Relaxed point defects in Li2Ga4Mg5Te12 (P1)

Each is one defect in a periodic cell, named by the atoms that it adds and removes. Nearby atoms may have rearranged, and its site needn't be the most stable one. Unless it was free, the lattice is the bulk crystal's, which may come from another functional.

One interstitial Mg atom (Ga12Li6Mg16Te36, charge +1, atomic moments summing to 0.6 μB), loosely relaxed in r2SCAN:
70
Lattice="-6.0047 5.3809 8.3253 7.1695 9.3527 0.1563 -10.1099 13.1235 -8.1871" pbc="T T T"
Te -7.99 16.528 -6.955
Te -2.058 19.043 -6.264
Te -5.803 20.711 -5.847
Te -7.165 13.096 -5.197
Mg -3.019 16.639 -5.214
Mg -6.94 18.282 -5.074
Te -10.974 15.065 -4.652
Ga -8.007 10.724 -4.377
Te -0.804 15.12 -4.444
Mg -4.967 22.086 -3.578
Mg -1.884 12.807 -3.474
Te -5.115 16.966 -3.439
Te -9.078 18.654 -3.21
Te -6.128 9.287 -3.134
Mg -5.881 14.358 -3.041
Ga -10.13 16.302 -2.527
Te 0.206 11.249 -2.425
Te -2.779 20.597 -2.437
Ga 0.103 16.236 -2.275
Te -3.979 12.889 -1.706
Te -6.94 22.276 -1.686
Li -3.723 18.245 -1.581
Li -0.815 8.888 -1.533
Li -13.95 18.166 -1.543
Te -8.119 14.821 -1.311
Li -8.335 20.131 -1.095
Li -5.181 10.618 -0.952
Te 2.088 14.991 -1.039
Li 4.98 10.701 -0.937
Te 1.246 7.476 -0.558
Te -11.902 16.714 -0.54
Ga -9.114 12.498 -0.411
Te -1.766 16.803 -0.448
Ga -12.077 21.92 -0.367
Ga 1.081 12.665 -0.324
Mg 0.07 5.028 0.29
Mg -2.785 14.318 0.298
Mg -5.908 23.626 0.471
Te -7.163 11.141 0.815
Te 3.021 11.242 0.84
Te -10.114 20.5 0.879
Mg -7.231 15.773 1.046
Te -11.068 12.606 1.279
Te -0.868 12.7 1.38
Ga -11.098 18.124 1.543
Ga 2.158 8.804 1.595
Te -2.118 5.884 1.815
Ga -0.823 18.049 1.754
Te -4.906 14.911 2.093
Te -5.846 7.489 2.328
Te -9.088 16.77 2.697
Mg -3.082 3.466 2.858
Te -0.005 9.273 3.018
Mg -6.042 12.487 3.092
Te -3.004 18.503 3.184
Mg -10.102 14.175 3.327
Mg 0.192 14.425 3.288
Ga -0.908 6.943 3.847
Te -3.763 11.121 3.795
Ga -3.813 16.213 4.18
Mg -4.99 8.79 4.647
Te -8.109 13.023 4.807
Te 2.05 13.133 4.843
Te -1.911 14.698 5.215
Mg -9.031 10.436 5.287
Mg 1.127 10.56 5.261
Te -2.773 7.363 5.733
Ga -2.899 12.307 5.939
Te -7.008 8.999 6.495
Te -0.887 11.091 7.168

One interstitial Ga atom (Ga13Li6Mg15Te36, charge +3), loosely relaxed in r2SCAN:
70
Lattice="-6.0047 5.3809 8.3253 7.1695 9.3527 0.1563 -10.1099 13.1235 -8.1871" pbc="T T T"
Ga -4.259 19.586 -7.121
Te -8.103 16.443 -6.912
Te -2.036 18.741 -6.141
Te -6.019 20.594 -5.558
Te -7.223 12.984 -5.208
Mg -3.146 16.26 -5.039
Mg -7.116 17.949 -4.843
Te -10.95 15.021 -4.487
Te -0.77 15.021 -4.45
Ga -8.024 10.736 -4.162
Mg -1.977 12.665 -3.601
Te -6.114 9.203 -3.251
Te -5.151 16.865 -3.314
Mg -4.8 22.058 -3.335
Te -9.1 18.512 -2.958
Mg -6.043 14.244 -2.912
Te 0.237 11.243 -2.485
Ga -10.06 16.099 -2.295
Ga 0.072 16.173 -2.275
Te -2.784 20.451 -2.26
Te -3.982 12.843 -1.739
Li -13.903 18.214 -1.586
Te -6.96 22.047 -1.638
Li -0.92 8.98 -1.543
Li -3.867 18.109 -1.304
Te -8.078 14.86 -1.057
Li -5.226 10.587 -1.041
Li 4.914 10.848 -1.036
Te 2.1 14.987 -1.047
Li -8.128 19.778 -0.735
Te 1.177 7.487 -0.543
Te -11.969 16.682 -0.505
Ga 1.022 12.684 -0.404
Te -1.748 16.715 -0.429
Ga -9.074 12.55 -0.323
Ga -12.143 21.701 -0.228
Mg 0.014 5.008 0.31
Mg -5.789 23.524 0.347
Mg -2.912 14.245 0.396
Te -7.127 11.13 0.819
Te 3.037 11.273 0.845
Te -10.187 20.363 0.947
Te -11.055 12.57 1.342
Te -0.865 12.62 1.36
Ga 2.056 8.923 1.465
Ga -11.037 17.896 1.7
Ga -0.826 18.043 1.718
Te -2.091 5.842 1.933
Te -5.084 15.105 1.952
Te -5.847 7.488 2.327
Te -8.841 16.773 2.379
Mg -3.067 3.422 2.962
Mg -6.053 12.705 3.007
Te 0.063 9.174 3.138
Te -2.995 18.482 3.139
Mg -9.942 14.336 3.191
Mg 0.187 14.392 3.226
Te -3.772 11.213 3.786
Ga -0.838 6.814 3.97
Ga -3.894 16.165 3.989
Mg -5.042 8.873 4.597
Te -8.123 13.051 4.798
Te 2.016 13.119 4.898
Mg -9.067 10.482 5.206
Te -1.92 14.779 5.169
Mg 1.322 10.511 5.274
Te -2.783 7.436 5.719
Ga -3.065 12.531 5.855
Te -7.019 9.093 6.465
Te -0.979 10.976 7.098

One interstitial Ga atom (Ga13Li6Mg15Te36, charge +2, atomic moments summing to 0.5 μB), relaxed in r2SCAN:
70
Lattice="-6.0047 5.3809 8.3253 7.1695 9.3527 0.1563 -10.1099 13.1235 -8.1871" pbc="T T T"
Ga -4 20.272 -7.385
Te -8.096 16.422 -6.919
Te -2.045 18.784 -6.147
Te -5.995 20.583 -5.574
Te -7.207 12.978 -5.188
Mg -3.15 16.346 -5.077
Mg -7.07 17.987 -4.907
Te -10.955 15.003 -4.482
Te -0.805 15.039 -4.435
Ga -8.036 10.692 -4.22
Mg -1.991 12.672 -3.592
Mg -4.875 22.042 -3.365
Te -5.161 16.861 -3.32
Te -6.118 9.207 -3.199
Te -9.09 18.501 -3.003
Mg -6.045 14.249 -2.905
Te 0.225 11.231 -2.481
Ga -10.064 16.102 -2.304
Ga 0.068 16.171 -2.266
Te -2.79 20.477 -2.292
Te -3.989 12.847 -1.718
Li -0.85 8.919 -1.555
Li -13.944 18.193 -1.559
Te -6.981 22.118 -1.607
Li -3.842 18.132 -1.362
Te -8.085 14.863 -1.054
Li -5.238 10.597 -1.011
Li 4.953 10.754 -0.994
Te 2.088 14.961 -1.04
Li -8.178 19.85 -0.814
Te 1.223 7.459 -0.534
Te -11.962 16.691 -0.502
Ga 1.027 12.65 -0.388
Te -1.763 16.715 -0.42
Ga -9.105 12.554 -0.34
Ga -12.133 21.738 -0.243
Mg 0.029 4.996 0.303
Mg -2.912 14.245 0.412
Mg -5.827 23.555 0.427
Te -7.16 11.133 0.824
Te 3.029 11.232 0.847
Te -10.183 20.375 0.942
Te -11.063 12.567 1.349
Te -0.867 12.618 1.372
Ga 2.098 8.857 1.531
Ga -11.035 17.916 1.697
Ga -0.841 18.043 1.728
Te -2.096 5.812 1.916
Te -5.085 15.078 1.974
Te -5.86 7.485 2.327
Te -8.864 16.755 2.413
Mg -3.069 3.394 2.948
Mg -6.056 12.675 3.028
Te 0.027 9.162 3.108
Mg -9.97 14.315 3.229
Mg 0.183 14.389 3.241
Te -3.004 18.454 3.166
Te -3.797 11.182 3.796
Ga -0.849 6.805 3.952
Ga -3.884 16.123 4.015
Mg -5.031 8.835 4.616
Te -8.132 13.02 4.814
Te 2.017 13.102 4.885
Mg -9.063 10.444 5.232
Te -1.919 14.728 5.187
Mg 1.24 10.502 5.27
Te -2.78 7.396 5.729
Ga -2.981 12.418 5.892
Te -7.024 9.033 6.482
Te -0.961 10.966 7.116

Te in place of one Li atom (Ga12Li5Mg15Te37, charge +1), loosely relaxed in r2SCAN:
69
Lattice="-6.0047 5.3809 8.3253 7.1695 9.3527 0.1563 -10.1099 13.1235 -8.1871" pbc="T T T"
Te -8.075 16.51 -6.842
Te -2.093 19.026 -6.202
Te -5.83 20.677 -5.791
Te -7.197 13.037 -5.157
Mg -3.023 16.611 -5.133
Mg -6.969 18.259 -4.96
Te -10.966 14.986 -4.457
Te -0.802 15.092 -4.426
Ga -8.012 10.66 -4.304
Mg -1.963 12.736 -3.578
Mg -4.969 21.97 -3.482
Te -5.129 16.937 -3.389
Te -6.08 9.245 -3.165
Mg -5.98 14.336 -2.951
Te -9.088 18.528 -3.03
Te 0.21 11.26 -2.468
Ga -9.948 16.081 -2.357
Ga 0.097 16.213 -2.273
Te -2.764 20.538 -2.348
Te -13.61 17.993 -2.016
Te -3.983 12.882 -1.73
Li -0.817 8.912 -1.587
Te -6.977 22.137 -1.599
Li -3.801 18.195 -1.455
Te -7.991 14.876 -1.057
Li -5.233 10.648 -1.001
Te 2.086 14.983 -1.018
Li 5.029 10.645 -0.94
Li -8.208 19.89 -0.841
Te 1.22 7.484 -0.538
Ga -9.103 12.58 -0.404
Ga 1.052 12.654 -0.366
Te -11.721 16.539 -0.357
Te -1.763 16.763 -0.435
Ga -12.105 21.958 -0.151
Mg 0.05 5.044 0.319
Mg -2.93 14.3 0.383
Mg -5.987 23.482 0.582
Te -7.169 11.166 0.811
Te 3.028 11.223 0.792
Te -10.16 20.483 0.954
Te -11.027 12.621 1.331
Te -0.91 12.644 1.335
Ga 2.184 8.816 1.586
Ga -0.868 18.092 1.714
Ga -10.998 18.096 1.826
Te -2.139 5.821 1.913
Te -5.083 15.097 1.992
Te -5.893 7.513 2.339
Te -8.858 16.807 2.434
Mg -3.036 3.373 2.906
Te 0.005 9.181 3.029
Mg -6.05 12.681 3.022
Mg -9.97 14.345 3.246
Mg -0.008 14.5 3.178
Te -3.01 18.474 3.193
Te -3.822 11.167 3.788
Ga -0.808 6.836 3.875
Ga -3.891 16.135 4.049
Te 1.779 12.822 4.511
Mg -5.143 8.891 4.628
Te -8.127 13.02 4.802
Te -1.967 14.704 5.213
Mg -9.062 10.451 5.268
Mg 1.016 10.291 5.388
Te -2.688 7.65 5.689
Ga -2.95 12.315 5.937
Te -7.06 9.017 6.55
Te -0.944 11.1 7.23

Te in place of one Li atom (Ga12Li5Mg15Te37, charge +3), relaxed in r2SCAN:
69
Lattice="-6.0047 5.3809 8.3253 7.1695 9.3527 0.1563 -10.1099 13.1235 -8.1871" pbc="T T T"
Te -8.087 16.481 -6.887
Te -2.129 19.075 -6.221
Te -5.841 20.672 -5.845
Te -7.194 13.049 -5.134
Mg -3.022 16.641 -5.124
Mg -6.926 18.227 -5.026
Te -10.913 14.91 -4.59
Te -0.802 15.11 -4.459
Ga -8.008 10.654 -4.309
Mg -1.983 12.768 -3.591
Mg -4.95 21.923 -3.523
Te -5.135 16.945 -3.391
Te -6.089 9.244 -3.172
Te -9.052 18.525 -3.082
Mg -5.956 14.35 -2.901
Ga -9.919 16.073 -2.543
Te 0.182 11.289 -2.429
Te -2.771 20.516 -2.362
Ga 0.07 16.217 -2.285
Te -3.95 12.894 -1.675
Li -0.884 8.938 -1.579
Te -6.963 22.122 -1.648
Te -13.968 18.151 -1.41
Li -3.839 18.191 -1.413
Te -8.071 14.916 -1.081
Li -5.236 10.652 -1.006
Te 2.054 14.999 -1.002
Li 4.923 10.59 -0.796
Li -8.157 19.85 -0.834
Te 1.186 7.507 -0.545
Te -11.789 16.576 -0.488
Ga -9.122 12.579 -0.441
Te -1.788 16.74 -0.437
Ga 0.995 12.702 -0.331
Ga -12.092 21.909 -0.146
Mg 0.068 5.046 0.249
Mg -2.911 14.29 0.471
Mg -6.075 23.463 0.563
Te -7.196 11.18 0.79
Te 2.911 11.225 0.892
Te -10.141 20.473 0.93
Te -11.043 12.727 1.294
Te -0.837 12.699 1.524
Ga 2.123 8.766 1.626
Ga -0.895 18.103 1.673
Te -2.12 5.874 1.828
Ga -10.986 18.138 1.892
Te -5.084 15.027 2.075
Te -5.869 7.584 2.298
Te -8.863 16.8 2.394
Mg -2.863 3.363 2.691
Mg -6.046 12.591 3.047
Te -0.041 9.202 3.092
Te -3.026 18.47 3.183
Mg -9.948 14.342 3.282
Mg 0.02 14.653 3.279
Ga -0.769 6.779 3.813
Te -3.789 11.057 3.865
Ga -3.905 16.15 4.093
Mg -5.309 8.891 4.654
Te 2.157 13.084 4.703
Te -8.121 12.968 4.814
Mg -9.115 10.427 5.281
Te -1.966 14.706 5.287
Mg 1.081 10.353 5.401
Te -2.789 7.458 5.679
Ga -2.967 12.323 5.965
Te -7.16 8.934 6.612
Te -0.957 11.044 7.196

Te in place of one Li atom (Ga12Li5Mg15Te37, charge -1), loosely relaxed in r2SCAN:
69
Lattice="-6.0047 5.3809 8.3253 7.1695 9.3527 0.1563 -10.1099 13.1235 -8.1871" pbc="T T T"
Te -8.025 16.512 -6.916
Te -2.054 18.971 -6.171
Te -5.806 20.707 -5.756
Te -7.133 12.996 -5.207
Mg -3.033 16.536 -5.231
Mg -6.95 18.243 -5.03
Te -10.873 15.013 -4.441
Te -0.809 15.061 -4.408
Ga -8.006 10.674 -4.311
Mg -1.992 12.694 -3.607
Mg -4.957 22.045 -3.468
Te -5.106 16.908 -3.446
Te -6.08 9.232 -3.151
Te -9.037 18.555 -3.1
Mg -6.01 14.325 -2.992
Te 0.238 11.278 -2.453
Ga -10.017 16.18 -2.265
Ga 0.099 16.199 -2.268
Te -2.754 20.571 -2.341
Te -3.989 12.895 -1.729
Li -0.733 8.89 -1.631
Li -3.742 18.177 -1.558
Te -6.961 22.265 -1.602
Te -7.997 14.911 -1.068
Li -5.279 10.682 -1.01
Te 2.109 14.987 -1.023
Li -8.262 20.025 -0.965
Te -11.962 16.82 -0.628
Te 1.277 7.52 -0.49
Ga -9.116 12.637 -0.39
Te -1.75 16.771 -0.417
Ga -12.165 21.805 -0.411
Ga 1.121 12.646 -0.328
Mg 0.101 5.046 0.306
Mg -2.906 14.296 0.383
Mg -5.89 23.762 0.464
Te -7.183 11.191 0.831
Te 3.097 11.254 0.886
Te -10.171 20.451 0.884
Te -11.08 12.687 1.295
Te -0.872 12.673 1.347
Ga -11.021 17.991 1.564
Ga 2.181 8.846 1.678
Ga -0.847 18.107 1.745
Te -2.06 5.867 1.89
Te -5.055 15.061 2.01
Te -5.883 7.54 2.372
Te -8.888 16.777 2.413
Mg -2.879 3.45 2.942
Te 0.002 9.207 3.118
Mg -6.004 12.64 3.062
Mg -9.981 14.347 3.232
Mg 0.018 14.513 3.229
Te -3.007 18.478 3.2
Te -3.804 11.14 3.887
Ga -0.91 6.881 4.004
Ga -3.852 16.111 4.062
Te 1.921 13.057 4.662
Mg -4.968 8.757 4.755
Te -8.123 13.023 4.794
Mg -9.019 10.437 5.276
Te -1.94 14.753 5.268
Mg 1.06 10.483 5.38
Te -2.851 7.154 5.769
Ga -2.868 12.332 5.992
Te -7.039 9.022 6.548
Te -0.946 11.011 7.269
Te 1.556 13.897 7.267
Li -0.522 15.809 7.426

Te in place of one Li atom (Ga12Li5Mg15Te37, charge +2, atomic moments summing to 0.6 μB), relaxed in r2SCAN:
69
Lattice="-6.0047 5.3809 8.3253 7.1695 9.3527 0.1563 -10.1099 13.1235 -8.1871" pbc="T T T"
Te -8.084 16.498 -6.862
Te -2.11 19.055 -6.207
Te -5.843 20.677 -5.816
Te -7.189 13.045 -5.137
Mg -3.028 16.632 -5.128
Mg -6.955 18.245 -4.99
Te -10.951 14.959 -4.517
Te -0.809 15.107 -4.436
Ga -8.012 10.663 -4.302
Mg -1.977 12.756 -3.578
Mg -4.962 21.951 -3.501
Te -5.138 16.944 -3.389
Te -6.091 9.248 -3.162
Te -9.079 18.529 -3.054
Mg -5.966 14.344 -2.92
Te 0.188 11.274 -2.444
Ga -9.946 16.083 -2.441
Te -2.771 20.533 -2.351
Ga 0.073 16.221 -2.272
Te -3.964 12.893 -1.689
Li -0.858 8.925 -1.578
Te -13.83 18.093 -1.648
Te -6.973 22.135 -1.621
Li -3.827 18.199 -1.431
Te -8.036 14.899 -1.071
Li -5.244 10.659 -0.999
Te 2.059 14.995 -1
Li 5.007 10.59 -0.852
Li -8.185 19.872 -0.841
Te 1.193 7.487 -0.54
Ga -9.119 12.585 -0.416
Te -11.743 16.561 -0.4
Te -1.783 16.758 -0.424
Ga 1.018 12.679 -0.35
Ga -12.097 21.932 -0.141
Mg 0.049 5.041 0.29
Mg -2.92 14.298 0.445
Mg -6.031 23.471 0.579
Te -7.19 11.177 0.807
Te 2.967 11.206 0.807
Te -10.147 20.478 0.945
Te -11.039 12.668 1.321
Te -0.867 12.671 1.443
Ga 2.145 8.785 1.601
Ga -0.888 18.104 1.708
Te -2.137 5.841 1.881
Ga -10.988 18.117 1.865
Te -5.09 15.064 2.043
Te -5.886 7.556 2.332
Te -8.859 16.8 2.424
Mg -2.965 3.337 2.741
Mg -6.058 12.641 3.042
Te -0.02 9.192 3.06
Mg 0.012 14.58 3.242
Te -3.026 18.476 3.2
Mg -9.965 14.341 3.272
Te -3.822 11.118 3.833
Ga -0.797 6.81 3.851
Ga -3.901 16.144 4.079
Te 1.963 12.938 4.576
Mg -5.236 8.898 4.657
Te -8.132 12.99 4.818
Mg -9.101 10.439 5.288
Te -1.966 14.709 5.259
Mg 1.052 10.331 5.389
Te -2.735 7.561 5.694
Ga -2.965 12.324 5.952
Te -7.125 8.971 6.59
Te -0.956 11.069 7.207

Te in place of one Mg atom (Ga12Li6Mg14Te37, charge +2), relaxed in r2SCAN:
69
Lattice="-6.0047 5.3809 8.3253 7.1695 9.3527 0.1563 -10.1099 13.1235 -8.1871" pbc="T T T"
Te -8.073 16.501 -6.878
Te -2.033 19.01 -6.228
Te -5.814 20.694 -5.965
Te -7.102 13.005 -5.217
Mg -2.978 16.578 -5.178
Mg -6.943 18.174 -5.004
Te -11.017 14.984 -4.49
Te -0.767 15.074 -4.458
Ga -7.842 10.618 -4.389
Mg -1.969 12.723 -3.624
Te -5.078 16.962 -3.418
Te -5.063 21.914 -3.361
Te -5.982 9.197 -3.185
Te -9.082 18.471 -3.111
Mg -5.95 14.345 -3.002
Te 0.214 11.26 -2.494
Ga 0.127 16.187 -2.3
Te -2.509 20.388 -2.286
Ga -10.019 16.118 -2.247
Te -3.965 12.915 -1.745
Li -0.913 8.976 -1.567
Li -13.967 18.159 -1.52
Te -7.26 22.281 -1.481
Li -3.824 18.125 -1.371
Te -8.011 14.879 -1.114
Li -5.195 10.665 -1.025
Li 4.927 10.735 -0.995
Te 2.112 14.967 -1.034
Li -8.235 19.765 -0.863
Te 1.141 7.524 -0.529
Te -11.911 16.709 -0.51
Ga 0.993 12.683 -0.398
Te -1.713 16.751 -0.448
Ga -9.009 12.571 -0.347
Ga -12.135 21.841 -0.278
Mg 0.053 5.03 0.287
Mg -2.9 14.299 0.395
Mg -5.827 23.628 0.584
Te -7.1 11.139 0.836
Te 2.973 11.244 0.816
Te -10.152 20.476 0.912
Te -11.014 12.568 1.281
Te -0.89 12.647 1.374
Ga 2.059 8.872 1.564
Ga -10.942 18.003 1.667
Ga -0.824 18.054 1.725
Te -2.091 5.739 1.942
Te -5.074 15.099 1.968
Te -5.852 7.486 2.33
Te -8.809 16.773 2.38
Mg -3.233 3.387 2.889
Mg -5.997 12.684 3.034
Te -0.024 9.156 3.134
Mg -9.903 14.307 3.192
Te -2.985 18.463 3.167
Mg 0.134 14.425 3.258
Te -3.787 11.169 3.816
Ga -0.915 6.81 3.983
Ga -3.878 16.132 4.022
Mg -5.039 8.837 4.623
Te -8.093 12.998 4.79
Te 1.967 13.122 4.898
Mg -9.037 10.431 5.244
Te -1.964 14.704 5.203
Mg 0.888 10.651 5.338
Te -2.818 7.376 5.771
Ga -2.999 12.364 5.954
Te -7.016 9.011 6.511
Te -1.062 11.124 7.343

Te in place of one Mg atom (Ga12Li6Mg14Te37, charge +1, atomic moments summing to 0.6 μB), relaxed in r2SCAN:
69
Lattice="-6.0047 5.3809 8.3253 7.1695 9.3527 0.1563 -10.1099 13.1235 -8.1871" pbc="T T T"
Te -8.083 16.489 -6.894
Te -2.001 19.018 -6.193
Te -5.892 20.622 -5.967
Te -7.091 12.995 -5.178
Mg -2.976 16.592 -5.189
Mg -6.968 18.137 -4.978
Te -10.897 15.052 -4.519
Te -0.764 15.08 -4.45
Ga -7.888 10.637 -4.296
Mg -1.962 12.733 -3.615
Te -5.459 22.141 -3.513
Te -5.067 16.949 -3.417
Te -5.966 9.198 -3.19
Te -9.068 18.497 -3.081
Mg -5.951 14.349 -2.976
Te 0.232 11.268 -2.491
Te -2.599 20.52 -2.364
Ga -9.987 16.109 -2.27
Ga 0.144 16.201 -2.298
Te -3.951 12.912 -1.73
Li -0.914 8.984 -1.596
Li -13.942 18.124 -1.525
Li -3.737 18.218 -1.473
Te -7.369 22.235 -1.314
Te -7.985 14.888 -1.078
Li -5.203 10.664 -1.039
Li 4.906 10.739 -0.989
Te 2.121 14.957 -1.035
Li -8.246 19.727 -0.805
Te 1.103 7.508 -0.571
Te -11.884 16.692 -0.507
Te -1.712 16.761 -0.459
Ga -9.011 12.543 -0.419
Ga 1.026 12.665 -0.375
Ga -12.139 21.843 -0.286
Mg 0.032 5.027 0.304
Mg -2.881 14.311 0.394
Mg -5.814 23.618 0.606
Te -7.094 11.137 0.823
Te 2.984 11.224 0.85
Te -10.177 20.465 0.93
Te -10.979 12.57 1.272
Te -0.879 12.65 1.376
Ga 2.047 8.823 1.53
Ga -10.962 17.997 1.687
Ga -0.812 18.057 1.711
Te -2.113 5.794 1.928
Te -5.06 15.088 1.977
Te -5.86 7.467 2.344
Te -8.805 16.788 2.393
Mg -3.113 3.378 2.912
Mg -5.998 12.667 3.016
Te -0.006 9.156 3.138
Mg -9.9 14.309 3.173
Te -2.971 18.46 3.166
Mg 0.163 14.393 3.283
Te -3.794 11.154 3.802
Ga -0.9 6.812 3.976
Ga -3.858 16.128 4.024
Mg -5.026 8.819 4.629
Te -8.089 12.996 4.775
Te 2.017 13.078 4.881
Mg -9.027 10.431 5.241
Te -1.955 14.686 5.207
Mg 0.928 10.607 5.372
Te -2.815 7.355 5.77
Ga -3.009 12.344 5.946
Te -7.015 9.003 6.51
Te -1.075 11.115 7.306

Te in place of one Ga atom (Ga11Li6Mg15Te37, charge +3), loosely relaxed in r2SCAN:
69
Lattice="-6.0047 5.3809 8.3253 7.1695 9.3527 0.1563 -10.1099 13.1235 -8.1871" pbc="T T T"
Te -8.01 16.488 -6.896
Te -2.257 19.163 -6.081
Te -5.879 20.711 -5.774
Te -7.14 13.03 -5.27
Mg -3.172 16.672 -5.229
Mg -7.029 18.279 -5.028
Te -10.93 14.991 -4.554
Te -0.678 15.339 -4.438
Ga -7.913 10.708 -4.333
Mg -1.774 12.474 -3.841
Mg -5.158 22.147 -3.521
Te -5.177 17.027 -3.356
Mg -5.847 14.351 -3.179
Te -9.109 18.549 -3.073
Te -6.086 9.404 -2.933
Te 0.296 11.194 -2.504
Ga -10.137 16.196 -2.435
Te -2.819 20.544 -2.444
Ga 0.244 16.324 -2.106
Te -3.723 13.08 -1.98
Li -0.848 8.865 -1.578
Te -7.033 22.241 -1.553
Li -13.934 18.084 -1.527
Te -7.93 14.973 -1.28
Li -3.87 18.199 -1.339
Li 4.965 10.641 -0.956
Te 2.16 14.931 -1.008
Li -5.008 10.948 -0.947
Li -8.244 19.96 -0.929
Te 1.232 7.467 -0.565
Te -11.913 16.558 -0.476
Ga 1.07 12.612 -0.362
Te -1.775 16.739 -0.45
Te -9.172 12.65 -0.332
Ga -12.104 21.872 -0.316
Mg 0.082 5.011 0.299
Mg -2.859 14.248 0.391
Mg -6.169 23.621 0.639
Te 3.007 11.202 0.828
Te -7.123 11.069 0.893
Te -10.138 20.42 0.937
Te -0.855 12.639 1.358
Ga 2.093 8.796 1.599
Ga -10.977 17.958 1.612
Ga -0.894 17.892 1.772
Te -2.102 5.823 1.867
Te -5.049 15.067 1.939
Te -4.706 21.672 2.124
Te -5.78 7.579 2.251
Te -8.927 16.551 2.331
Mg -3.059 3.397 2.866
Te -0.035 9.188 3.093
Mg -5.977 12.741 3.152
Mg 0.248 14.401 3.222
Te -2.978 18.385 3.23
Mg -10.175 14.249 3.42
Te -3.801 11.146 3.787
Ga -0.937 6.859 3.93
Ga -3.802 16.001 4.032
Mg -4.988 8.809 4.671
Te -8.172 12.976 4.777
Te 2.06 13.101 4.825
Te -1.861 14.645 5.164
Mg -8.962 10.367 5.286
Mg 1.08 10.549 5.297
Te -2.803 7.323 5.785
Ga -2.9 12.293 5.942
Te -6.985 8.938 6.531
Te -0.922 11.059 7.219

Li in place of one Te atom (Ga12Li7Mg15Te35, charge +1), relaxed in r2SCAN:
69
Lattice="-6.0047 5.3809 8.3253 7.1695 9.3527 0.1563 -10.1099 13.1235 -8.1871" pbc="T T T"
Te -7.912 16.438 -6.897
Te -2.005 19 -6.266
Te -5.804 20.672 -5.839
Te -7.059 13.006 -5.208
Mg -2.967 16.576 -5.244
Mg -6.908 18.22 -4.972
Te -10.864 15 -4.533
Ga -7.967 10.676 -4.372
Te -0.719 15.115 -4.389
Mg -1.948 12.759 -3.604
Mg -4.885 21.954 -3.54
Te -5.021 16.928 -3.441
Te -6.029 9.278 -3.18
Te -9.142 18.54 -3.237
Mg -5.95 14.363 -2.987
Te 0.277 11.333 -2.447
Ga -9.961 16.188 -2.369
Te -2.698 20.533 -2.384
Ga 0.11 16.304 -2.255
Li -0.721 8.974 -1.651
Te -3.918 12.975 -1.711
Te -6.926 22.24 -1.714
Te -1.079 3.697 -1.541
Li -13.877 18.133 -1.501
Li -3.758 18.202 -1.475
Li -5.238 10.783 -1.079
Te -7.994 14.906 -1.116
Li -8.279 20.003 -1.139
Te 2.121 14.969 -0.998
Li 5.014 10.658 -0.812
Te 1.191 7.484 -0.489
Te -11.835 16.673 -0.521
Ga -9.074 12.61 -0.438
Te -1.704 16.795 -0.374
Ga -12.048 21.761 -0.403
Ga 1.041 12.641 -0.274
Mg 0.285 5.023 0.414
Mg -2.878 14.326 0.446
Mg -5.849 23.577 0.46
Te -7.1 11.2 0.823
Te 2.981 11.19 0.895
Te -10.066 20.421 0.853
Li -3.857 6.521 1.27
Te -10.998 12.583 1.295
Te -0.903 12.639 1.421
Ga -10.918 17.993 1.627
Ga 2.109 8.741 1.705
Ga -0.809 18.154 1.729
Te -5.015 15.118 2.063
Te -8.791 16.775 2.44
Te -6.001 7.486 2.689
Te -0.059 9.036 3.076
Mg -6.017 12.702 3.069
Mg -9.95 14.34 3.189
Te -2.924 18.491 3.26
Ga -1.128 6.459 3.379
Mg 3.921 12.163 3.362
Mg 0.064 14.309 3.394
Te -3.865 11.128 3.875
Ga -3.792 16.138 4.108
Te -8.118 13.057 4.828
Mg -4.991 8.846 4.957
Te 1.967 13.075 4.952
Mg 1.029 10.415 5.282
Mg -8.958 10.48 5.305
Te -1.951 14.668 5.346
Te -2.773 7.281 5.655
Ga -2.932 12.255 6.002
Te -0.937 11.011 7.21

Li in place of one Te atom (Ga12Li7Mg15Te35, charge +3), relaxed in r2SCAN:
69
Lattice="-6.0047 5.3809 8.3253 7.1695 9.3527 0.1563 -10.1099 13.1235 -8.1871" pbc="T T T"
Te -7.947 16.644 -6.828
Te -2.101 19.049 -6.226
Te -5.704 20.85 -5.84
Mg -3.245 16.652 -5.199
Mg -6.844 18.494 -4.964
Te -6.559 12.786 -4.609
Te -0.922 15.222 -4.485
Te -10.833 15.09 -4.36
Ga -8.068 10.61 -4.321
Mg -1.291 12.577 -4.193
Mg -7.749 15.269 -4.222
Mg -4.896 22.042 -3.463
Te -5.339 16.766 -3.437
Te -6.037 9.218 -3.146
Te -9.074 18.598 -3.051
Te 0.374 11.277 -2.426
Ga 0.109 16.19 -2.349
Te -2.776 20.493 -2.335
Ga -10.135 16.289 -2.144
Li -6.355 11.783 -1.958
Li -3.972 18.123 -1.566
Te -6.9 22.203 -1.602
Li -0.733 8.926 -1.549
Li -13.989 18.201 -1.533
Te -8.045 14.904 -1.267
Te 2.132 15.022 -1.114
Li 5.015 10.745 -0.925
Li -8.129 19.953 -0.898
Te 1.313 7.517 -0.52
Te -1.72 16.909 -0.488
Ga -9.156 12.665 -0.424
Te -12.014 16.754 -0.355
Ga 1.141 12.718 -0.305
Ga -12.027 21.864 -0.304
Li -5.525 8.349 -0.233
Mg 0.07 5.112 0.335
Mg -5.911 23.555 0.571
Te -7.058 11.291 0.723
Te 3.053 11.29 0.858
Mg -2.578 14.693 0.899
Te -10.11 20.437 0.908
Te -0.865 12.653 1.332
Te -11.019 12.594 1.351
Ga 2.19 8.847 1.64
Ga -10.871 18.008 1.68
Ga -0.859 18.263 1.727
Te -2.095 5.904 1.9
Te -5.003 15.198 2.04
Te -8.745 16.659 2.255
Te -5.951 7.575 2.4
Mg -2.955 3.446 2.874
Mg -5.929 12.724 3.033
Te 0.048 9.228 3.111
Mg -9.911 14.3 3.236
Te -2.975 18.558 3.236
Mg 0.283 14.33 3.306
Te -3.709 11.232 3.785
Ga -0.869 6.905 3.963
Ga -3.686 16.15 4.109
Mg -4.922 8.931 4.671
Te -8.018 13.073 4.796
Te 2.151 13.062 4.838
Te -1.795 14.692 5.229
Mg -8.872 10.498 5.261
Mg 1.188 10.506 5.349
Te -2.79 7.394 5.78
Ga -2.839 12.316 5.975
Te -6.928 9.037 6.544
Te -0.86 11.058 7.234
